Crystal record: NaLuRuH6 (F-43m)

NaLuRuH6 was built from KYRuH6 (F-43m; itself a constructed crystal) by replacing K by Na, then replacing Y by Lu.

How was it computed?
Our DFT code relaxed the cell in r2SCAN, with our DFT code's soft PAW datasets, plane waves to 500 eV, Gaussian smearing of 0.02 eV. That geometry also served for the hybrid HSE06 (our DFT code) and the hybrid DD-RSH-CAM+SOC (our DFT code). A copy was also relaxed with PBEsol (VASP).

Computing times, on virtual CPUs of a shared AMD EPYC server
Method | k-points | One run
r2SCAN (our DFT code) | 7×7×7 | 19 s on 1 CPU
PBEsol (VASP) | 7×7×7 | not given
r2SCAN+SOC (our DFT code) | 7×7×7 | 28 s on 1 CPU
TM (VASP) | 7×7×7 | not given
HSE06 (our DFT code) | 3×3×3 | 23 s on 1 CPU
DD-RSH-CAM+SOC (our DFT code) | 4×4×4 | 2.8 min on 2 CPUs
One run is the wall time to compute the 9-atom cell from scratch, at fixed geometry with those k-points, plus any analysis of its bands, orbitals and charges, which differs between methods. One run of DD-RSH-CAM+SOC (our DFT code) leaves out the run for its permittivity. Semilocal runs correct the energies, forces and stresses of HSE06 (our DFT code) for a coarse k-mesh, and a single run's time leaves them out.

DD-RSH-CAM is a range-separated dielectric-dependent hybrid on PBE, with full exact exchange at short range and a share 1/ε∞ at long range. Its range is here the published mean, and isn't fitted. By the cell's electronic permittivity in r2SCAN, 1/ε∞ is 20.1%. The HSE06 k-mesh is coarse, which can put its gap about 0.05 eV off.

Where are the atoms?
Cubic, F-43m (No. 216), with a = 6.884 Å
H 24g (0.004, 1/4, 1/4)
Na 4a (0, 0, 0)
Lu 4b (0, 0, 1/2)
Ru 4c (1/4, 1/4, 1/4)

What does the calculation predict?
Property | Method and value
Band gap (eV) | r2SCAN gives 3.01, HSE06 gives 4.05, PBEsol gives 2.53, DD-RSH-CAM+SOC gives 5.03
Formation energy (eV/atom) | r2SCAN gives −0.570, PBEsol gives −0.527
Volume per atom (Å³) | r2SCAN gives 9.06, PBEsol gives 8.89
Mean static permittivity | r2SCAN gives 12.4, PBEsol gives 12.5
Bulk modulus (GPa) | PBEsol gives 76
Harmonic-mean electron mass (m_e) | r2SCAN gives 0.649, HSE06 gives 0.660, PBEsol gives 0.622
Long-wavelength refractive index | r2SCAN gives 2.23, PBEsol gives 2.37
Shear modulus (GPa) | PBEsol gives 52
Debye temperature from elasticity (K) | PBEsol gives 457
Highest TO phonon at Γ (cm⁻¹) | r2SCAN gives 1919, PBEsol gives 1869

In r2SCAN the gap is nearly direct; the valence edge is mainly Ru d; the conduction edge is mainly Ru d and Lu d. The machine-learned potential PET-OMAD-S disagrees on the shear modulus, giving 34 GPa.

What is known of its stability?
At 0 K, r2SCAN finds no imaginary vibration at the zone centre.